Relaxed structures: Pm-3m PrHg(100) on I41md NbAs(001)

4 cells of PrHg(100) on 5 of NbAs(001), with [001] along [2-10]; the film is strained by +0.9% and +0.9% in the plane and −1.8% along its normal. The learned potential PET-MAD placed the film on the substrate, for up to three pairs of terminations. DFT then relaxed up to 6 Å on each side of the interface, with the rest of the substrate held and the rest of the film rigid, and the same atoms of each slab alone.

The interface (20 As, 16 Hg, 20 Nb and 16 Pr atoms), relaxed in r2SCAN+rVV10:
72
Lattice="3.4535 6.9071 0 -6.9071 3.4535 0 0 0 40.32" pbc="T T F"
As -1.729 1.72 7.347
As -5.183 5.173 7.347
As -1.729 5.173 7.347
As 1.724 5.173 7.347
As -1.729 8.627 7.347
Nb -3.453 3.447 8.271
Nb 0 3.447 8.271
Nb -3.453 6.901 8.271
Nb 0 6.901 8.271
Nb -3.453 10.354 8.271
As 0.001 1.72 10.271
As -3.453 5.173 10.271
As 0.001 5.173 10.271
As -3.453 8.627 10.271
As 0.001 8.627 10.271
Nb -5.179 3.448 11.243
Nb -1.725 3.448 11.243
Nb -5.179 6.902 11.243
Nb -1.725 6.902 11.243
Nb 1.728 6.902 11.243
As -3.45 3.452 13.199
As -0.003 3.454 13.201
As -3.452 6.903 13.195
As 0.005 6.899 13.201
As -3.455 10.353 13.198
Nb -5.183 5.189 14.149
Nb -1.725 1.723 14.19
Nb -1.725 5.176 14.176
Nb 1.728 5.176 14.174
Nb -1.721 8.616 14.151
As -5.178 3.45 16.122
As -1.683 3.468 16.179
As 1.696 3.461 16.169
As -1.691 6.892 16.172
As 1.686 6.885 16.178
Nb -3.438 1.746 16.949
Nb -0.012 1.701 16.946
Nb -3.458 5.196 16.924
Nb -3.446 8.612 16.923
Nb 0.003 5.176 17.126
Pr -2.134 3.644 19.325
Pr -5.327 6.252 19.341
Pr 2.157 6.687 19.322
Pr -1.571 7.527 19.342
Hg 0.008 5.172 21.197
Hg -5.171 3.43 21.361
Hg -1.747 1.7 21.731
Hg -3.452 6.882 21.728
Pr 0.773 2.563 23.305
Pr -2.649 4.351 23.322
Pr 2.647 5.964 23.319
Pr -0.789 7.749 23.324
Hg -1.73 1.701 25.276
Hg -5.183 3.428 25.276
Hg -0.003 5.155 25.276
Hg -3.456 6.882 25.276
Pr 0.861 2.565 27.154
Pr -2.593 4.292 27.154
Pr 2.587 6.018 27.154
Pr -0.866 7.745 27.154
Hg -1.723 1.703 29.129
Hg -5.176 3.43 29.129
Hg 0.004 5.156 29.129
Hg -3.45 6.883 29.129
Pr 0.864 2.555 31.082
Pr -2.59 4.282 31.082
Pr 2.59 6.009 31.082
Pr -0.863 7.736 31.082
Hg -1.726 1.688 32.859
Hg -5.18 3.415 32.859
Hg 0.001 5.142 32.859
Hg -3.453 6.869 32.859

The strained slab of Pm-3m PrHg(100) alone (16 Hg and 16 Pr atoms), relaxed in r2SCAN+rVV10:
32
Lattice="3.4535 6.9071 0 -6.9071 3.4535 0 0 0 26.88" pbc="T T F"
Pr 0.869 2.568 6.923
Pr -2.584 4.295 6.923
Pr 2.596 6.022 6.923
Pr -0.858 7.749 6.923
Hg -1.721 1.705 8.454
Hg -5.175 3.432 8.454
Hg 0.006 5.159 8.454
Hg -3.448 6.886 8.454
Pr 0.866 2.572 10.65
Pr -2.587 4.299 10.65
Pr 2.593 6.025 10.65
Pr -0.861 7.752 10.65
Hg -1.724 1.71 12.518
Hg -5.178 3.437 12.518
Hg 0.002 5.163 12.518
Hg -3.451 6.89 12.518
Pr 0.866 2.573 14.397
Pr -2.588 4.3 14.397
Pr 2.593 6.027 14.397
Pr -0.861 7.754 14.397
Hg -1.718 1.711 16.372
Hg -5.171 3.438 16.372
Hg 0.009 5.165 16.372
Hg -3.444 6.892 16.372
Pr 0.869 2.564 18.325
Pr -2.585 4.291 18.325
Pr 2.596 6.017 18.325
Pr -0.858 7.744 18.325
Hg -1.721 1.697 20.101
Hg -5.175 3.424 20.101
Hg 0.006 5.15 20.101
Hg -3.448 6.877 20.101

The interface (20 As, 16 Hg, 20 Nb and 16 Pr atoms), relaxed in r2SCAN+rVV10:
72
Lattice="3.4535 6.9071 0 -6.9071 3.4535 0 0 0 38.4" pbc="T T F"
As -1.729 1.72 6.786
As -5.183 5.173 6.786
As -1.729 5.173 6.786
As 1.724 5.173 6.786
As -1.729 8.627 6.786
Nb -3.453 3.447 7.71
Nb 0 3.447 7.71
Nb -3.453 6.901 7.71
Nb 0 6.901 7.71
Nb -3.453 10.354 7.71
As 0.001 1.72 9.709
As -3.453 5.173 9.709
As 0.001 5.173 9.709
As -3.453 8.627 9.709
As 0.001 8.627 9.709
Nb -5.179 3.448 10.682
Nb -1.725 3.448 10.682
Nb -5.179 6.902 10.682
Nb -1.725 6.902 10.682
Nb 1.728 6.902 10.682
As -3.449 3.438 12.647
As -6.902 3.461 12.626
As -0.002 3.458 12.648
As -3.456 6.888 12.627
As 0.001 6.901 12.642
Nb -1.708 1.732 13.638
Nb -5.178 5.175 13.595
Nb -1.743 5.164 13.639
Nb 1.738 5.19 13.587
Nb -1.736 8.612 13.586
As -5.188 3.382 15.545
As 1.738 3.514 15.551
As -1.817 6.897 15.569
As 1.814 6.91 15.567
As -1.728 3.445 15.704
Nb -0.011 5.275 16.436
Nb 0.006 8.527 16.449
Nb 0.134 1.756 16.463
Nb -3.58 5.138 16.463
Nb -3.456 8.633 16.564
Hg -4.814 2.592 18.674
Hg 1.317 4.411 18.704
Hg -2.624 6.553 18.677
Hg 2.568 7.308 18.671
Pr -1.744 3.473 19.035
Pr -5.199 5.223 20.194
Pr -0.027 6.947 20.272
Pr -3.463 8.674 20.847
Hg -0.976 1.246 21.932
Hg -3.993 2.767 21.922
Hg 0.51 4.227 21.935
Hg -2.518 5.729 21.934
Pr -1.748 3.487 24.046
Pr -5.202 5.214 24.046
Pr -0.022 6.941 24.046
Pr -3.475 8.668 24.046
Hg -0.885 0.897 25.925
Hg -4.338 2.624 25.925
Hg 0.842 4.351 25.925
Hg -2.612 6.077 25.925
Pr -1.751 3.483 27.832
Pr -5.204 5.21 27.832
Pr -0.024 6.937 27.832
Pr -3.478 8.664 27.832
Hg -0.884 0.892 29.938
Hg -4.337 2.619 29.938
Hg 0.843 4.346 29.938
Hg -2.611 6.073 29.938
Pr -1.746 3.477 31.658
Pr -5.2 5.204 31.658
Pr -0.02 6.93 31.658
Pr -3.473 8.657 31.658

The strained slab of Pm-3m PrHg(100) alone (16 Hg and 16 Pr atoms), relaxed in r2SCAN+rVV10:
32
Lattice="3.4535 6.9071 0 -6.9071 3.4535 0 0 0 26.88" pbc="T T F"
Hg -0.758 0.534 6.895
Hg -4.679 2.494 6.896
Hg 1.187 4.423 6.895
Hg -2.733 6.384 6.897
Pr -1.747 3.459 8.15
Pr -0.018 6.912 8.626
Pr -5.2 5.187 8.659
Pr -3.474 8.642 8.988
Hg -0.975 1.112 10.481
Hg -4.094 2.669 10.479
Hg 0.597 4.254 10.48
Hg -2.522 5.815 10.478
Pr -1.752 3.466 12.485
Pr -5.205 5.193 12.485
Pr -0.025 6.919 12.485
Pr -3.478 8.646 12.485
Hg -0.888 0.876 14.363
Hg -4.342 2.603 14.363
Hg 0.839 4.329 14.363
Hg -2.615 6.056 14.363
Pr -1.754 3.462 16.271
Pr -5.208 5.189 16.271
Pr -0.027 6.916 16.271
Pr -3.481 8.642 16.271
Hg -0.887 0.871 18.376
Hg -4.341 2.598 18.376
Hg 0.84 4.325 18.376
Hg -2.614 6.051 18.376
Pr -1.75 3.456 20.097
Pr -5.203 5.182 20.097
Pr -0.023 6.909 20.097
Pr -3.476 8.636 20.097
